Relaxed structures: Sc3CuZn3Si2

Films of Sc3CuZn3Si2 with (10-10) faces were cut to different thicknesses. Each has the bulk's composition, and bare surfaces. Indices refer to the conventional cell of the ordered crystal (P-62m). The in-plane lattice was held at the bulk's, and all atoms relaxed.

Sc3CuZn3Si2 (P-62m), relaxed in r2SCAN+D3(BJ):
{"group": "P-62m", "cell": {"a": 6.393, "c": 4.024}, "sites": [["Cu", "1a", 0, 0, 0], ["Sc", "3f", 0, 0.578, 0], ["Si", "2d", "1/3", "2/3", 0.5], ["Zn", "3g", 0, 0.2392, 0.5]]}

The (10-10) surface of Sc3CuZn3Si2 (P-62m), 5.5 Å film, relaxed in r2SCAN:
9
Lattice="6.439 0 0 0 4.0484 0 0 0 17.6674" pbc="T T F"
Sc 4.653 0 6.597
Si 6.377 2.024 6.872
Zn 2.393 2.024 7.499
Sc 0.515 0 8.834
Cu 3.251 0 8.834
Zn 4.802 2.024 8.834
Zn 2.393 2.024 10.169
Si 6.377 2.024 10.795
Sc 4.653 0 11.071

The (10-10) surface of Sc3CuZn3Si2 (P-62m), 5.5 Å film, relaxed in PBEsol:
9
Lattice="6.3918 0 0 0 4.0155 0 0 0 17.6674" pbc="T T F"
Sc 4.607 0 6.604
Si 6.33 2.008 6.886
Zn 2.381 2.008 7.5
Sc 0.517 0 8.834
Cu 3.233 0 8.834
Zn 4.769 2.008 8.834
Zn 2.381 2.008 10.168
Si 6.33 2.008 10.781
Sc 4.607 0 11.064

The (10-10) surface of Sc3CuZn3Si2 (P-62m), 5.5 Å film, relaxed in r2SCAN+D3(BJ):
9
Lattice="6.3933 0 0 0 4.0246 0 0 0 17.6674" pbc="T T F"
Sc 4.607 0 6.586
Si 6.336 2.012 6.87
Zn 2.38 2.012 7.494
Sc 0.512 0 8.834
Cu 3.233 0 8.834
Zn 4.772 2.012 8.834
Zn 2.38 2.012 10.174
Si 6.336 2.012 10.797
Sc 4.607 0 11.082

The (10-10) surface of Sc3CuZn3Si2 (P-62m), 11.1 Å film, relaxed in r2SCAN:
18
Lattice="6.439 0 0 0 4.0484 0 0 0 23.2028" pbc="T T F"
Sc 4.605 0 6.599
Si 6.363 2.024 6.854
Zn 2.397 2.024 7.518
Sc 0.526 0 8.702
Cu 3.224 0 8.836
Zn 4.776 2.024 8.81
Zn 2.469 2.024 10.175
Si 0.021 2.024 10.663
Sc 4.594 0 11.153
Sc 1.374 0 12.049
Si 3.241 2.024 12.54
Zn 5.688 2.024 13.028
Cu 0.004 0 14.367
Zn 1.557 2.024 14.393
Sc 3.746 0 14.501
Zn 5.616 2.024 15.685
Si 3.144 2.024 16.349
Sc 1.386 0 16.604

The (10-10) surface of Sc3CuZn3Si2 (P-62m), 11.1 Å film, relaxed in PBEsol:
18
Lattice="6.3918 0 0 0 4.0155 0 0 0 23.2028" pbc="T T F"
Sc 4.561 0 6.63
Si 6.312 2.008 6.885
Zn 2.373 2.008 7.544
Sc 0.523 0 8.728
Zn 4.742 2.008 8.832
Cu 3.204 0 8.861
Zn 2.458 2.008 10.188
Si 0.026 2.008 10.664
Sc 4.565 0 11.16
Sc 1.369 0 12.043
Si 3.222 2.008 12.539
Zn 5.654 2.008 13.015
Cu 0.008 0 14.342
Zn 1.546 2.008 14.371
Sc 3.719 0 14.475
Zn 5.569 2.008 15.659
Si 3.116 2.008 16.318
Sc 1.365 0 16.573

The (10-10) surface of Sc3CuZn3Si2 (P-62m), 11.1 Å film, relaxed in r2SCAN+D3(BJ):
18
Lattice="6.3933 0 0 0 4.0246 0 0 0 23.2028" pbc="T T F"
Sc 4.561 0 6.608
Si 6.32 2.012 6.865
Zn 2.381 2.012 7.53
Sc 0.522 0 8.716
Zn 4.744 2.012 8.823
Cu 3.204 0 8.855
Zn 2.453 2.012 10.183
Si 0.022 2.012 10.666
Sc 4.563 0 11.159
Sc 1.366 0 12.044
Si 3.219 2.012 12.537
Zn 5.649 2.012 13.019
Cu 0.007 0 14.348
Zn 1.547 2.012 14.38
Sc 3.718 0 14.487
Zn 5.578 2.012 15.673
Si 3.124 2.012 16.338
Sc 1.364 0 16.595

The (10-10) surface of Sc3CuZn3Si2 (P-62m), 16.6 Å film, relaxed in r2SCAN:
27
Lattice="6.439 0 0 0 4.0484 0 0 0 28.7382" pbc="T T F"
Sc 4.6 0 6.568
Si 6.36 2.024 6.831
Zn 2.403 2.024 7.468
Sc 0.519 0 8.676
Cu 3.219 0 8.816
Zn 4.773 2.024 8.786
Zn 2.462 2.024 10.141
Si 0.017 2.024 10.643
Sc 4.597 0 11.131
Sc 1.36 0 12.012
Si 3.224 2.024 12.511
Zn 5.676 2.024 13.028
Cu 0.007 0 14.369
Sc 3.732 0 14.369
Zn 1.546 2.024 14.369
Zn 5.676 2.024 15.711
Si 3.224 2.024 16.227
Sc 1.36 0 16.726
Sc 4.597 0 17.607
Si 0.017 2.024 18.096
Zn 2.462 2.024 18.598
Cu 3.219 0 19.923
Zn 4.773 2.024 19.952
Sc 0.519 0 20.062
Zn 2.403 2.024 21.27
Si 6.36 2.024 21.907
Sc 4.6 0 22.17

The (10-10) surface of Sc3CuZn3Si2 (P-62m), 16.6 Å film, relaxed in PBEsol:
27
Lattice="6.3918 0 0 0 4.0155 0 0 0 28.7382" pbc="T T F"
Sc 4.556 0 6.621
Si 6.309 2.008 6.884
Zn 2.378 2.008 7.519
Sc 0.514 0 8.726
Zn 4.737 2.008 8.829
Cu 3.198 0 8.859
Zn 2.447 2.008 10.173
Si 0.019 2.008 10.666
Sc 4.565 0 11.157
Sc 1.352 0 12.031
Si 3.204 2.008 12.526
Zn 5.639 2.008 13.037
Cu 0.009 0 14.369
Sc 3.709 0 14.369
Zn 1.538 2.008 14.369
Zn 5.639 2.008 15.701
Si 3.204 2.008 16.212
Sc 1.352 0 16.707
Sc 4.565 0 17.581
Si 0.019 2.008 18.072
Zn 2.447 2.008 18.565
Cu 3.198 0 19.879
Zn 4.737 2.008 19.909
Sc 0.514 0 20.012
Zn 2.378 2.008 21.219
Si 6.309 2.008 21.854
Sc 4.556 0 22.117

The (10-10) surface of Sc3CuZn3Si2 (P-62m), 16.6 Å film, relaxed in r2SCAN+D3(BJ):
27
Lattice="6.3933 0 0 0 4.0246 0 0 0 28.7382" pbc="T T F"
Sc 4.555 0 6.597
Si 6.317 2.012 6.861
Zn 2.386 2.012 7.501
Sc 0.514 0 8.71
Zn 4.74 2.012 8.818
Cu 3.199 0 8.853
Zn 2.445 2.012 10.167
Si 0.018 2.012 10.664
Sc 4.565 0 11.155
Sc 1.352 0 12.027
Si 3.202 2.012 12.524
Zn 5.638 2.012 13.035
Cu 0.008 0 14.369
Sc 3.707 0 14.369
Zn 1.536 2.012 14.369
Zn 5.638 2.012 15.703
Si 3.202 2.012 16.215
Sc 1.352 0 16.711
Sc 4.565 0 17.583
Si 0.018 2.012 18.075
Zn 2.445 2.012 18.571
Cu 3.199 0 19.885
Zn 4.74 2.012 19.92
Sc 0.514 0 20.028
Zn 2.386 2.012 21.237
Si 6.317 2.012 21.877
Sc 4.555 0 22.142

The (10-10) surface of Sc3CuZn3Si2 (P-62m), 22.1 Å film, relaxed in r2SCAN:
36
Lattice="6.439 0 0 0 4.0484 0 0 0 34.2735" pbc="T T F"
Sc 4.595 0 6.548
Si 6.356 2.024 6.811
Zn 2.401 2.024 7.447
Sc 0.517 0 8.653
Cu 3.215 0 8.795
Zn 4.768 2.024 8.766
Zn 2.459 2.024 10.119
Si 0.014 2.024 10.622
Sc 4.592 0 11.106
Sc 1.357 0 11.987
Si 3.224 2.024 12.489
Zn 5.674 2.024 13.002
Sc 3.73 0 14.342
Zn 1.547 2.024 14.347
Cu 0.008 0 14.351
Zn 5.678 2.024 15.678
Si 3.227 2.024 16.206
Sc 1.37 0 16.704
Sc 4.59 0 17.569
Si 0.007 2.024 18.067
Zn 2.458 2.024 18.596
Sc 0.51 0 19.931
Cu 3.228 0 19.922
Zn 4.766 2.024 19.926
Zn 2.455 2.024 21.271
Si 0.005 2.024 21.784
Sc 4.577 0 22.287
Sc 1.372 0 23.167
Si 3.233 2.024 23.652
Zn 5.678 2.024 24.155
Cu 6.435 0 25.479
Zn 1.548 2.024 25.508
Sc 3.736 0 25.621
Zn 5.621 2.024 26.827
Si 3.137 2.024 27.463
Sc 1.375 0 27.725

The (10-10) surface of Sc3CuZn3Si2 (P-62m), 22.1 Å film, relaxed in PBEsol:
36
Lattice="6.3918 0 0 0 4.0155 0 0 0 34.2735" pbc="T T F"
Sc 4.55 0 6.621
Si 6.304 2.008 6.883
Zn 2.374 2.008 7.518
Sc 0.511 0 8.723
Zn 4.732 2.008 8.829
Cu 3.193 0 8.858
Zn 2.443 2.008 10.172
Si 0.015 2.008 10.665
Sc 4.56 0 11.154
Sc 1.349 0 12.027
Si 3.203 2.008 12.525
Zn 5.637 2.008 13.032
Cu 0.01 0 14.37
Sc 3.707 0 14.364
Zn 1.538 2.008 14.369
Zn 5.638 2.008 15.69
Si 3.206 2.008 16.213
Sc 1.36 0 16.704
Sc 4.556 0 17.57
Si 0.01 2.008 18.06
Zn 2.442 2.008 18.584
Sc 0.511 0 19.909
Cu 3.206 0 19.903
Zn 4.734 2.008 19.905
Zn 2.441 2.008 21.241
Si 0.007 2.008 21.749
Sc 4.544 0 22.246
Sc 1.364 0 23.12
Si 3.211 2.008 23.609
Zn 5.639 2.008 24.101
Cu 6.389 0 25.415
Zn 1.536 2.008 25.444
Sc 3.707 0 25.55
Zn 5.57 2.008 26.756
Si 3.108 2.008 27.39
Sc 1.355 0 27.652

The (10-10) surface of Sc3CuZn3Si2 (P-62m), 22.1 Å film, relaxed in r2SCAN+D3(BJ):
36
Lattice="6.3933 0 0 0 4.0246 0 0 0 34.2735" pbc="T T F"
Sc 4.549 0 6.597
Si 6.313 2.012 6.861
Zn 2.383 2.012 7.5
Sc 0.511 0 8.707
Zn 4.735 2.012 8.818
Cu 3.194 0 8.851
Zn 2.442 2.012 10.166
Si 0.014 2.012 10.663
Sc 4.56 0 11.15
Sc 1.348 0 12.022
Si 3.202 2.012 12.521
Zn 5.635 2.012 13.03
Cu 0.009 0 14.37
Sc 3.704 0 14.362
Zn 1.537 2.012 14.367
Zn 5.639 2.012 15.689
Si 3.205 2.012 16.213
Sc 1.361 0 16.707
Sc 4.558 0 17.567
Si 0.009 2.012 18.061
Zn 2.442 2.012 18.585
Sc 0.508 0 19.912
Cu 3.206 0 19.904
Zn 4.733 2.012 19.907
Zn 2.439 2.012 21.243
Si 0.005 2.012 21.752
Sc 4.545 0 22.251
Sc 1.364 0 23.124
Si 3.211 2.012 23.611
Zn 5.638 2.012 24.108
Cu 6.391 0 25.422
Zn 1.538 2.012 25.456
Sc 3.708 0 25.567
Zn 5.58 2.012 26.773
Si 3.116 2.012 27.413
Sc 1.353 0 27.677
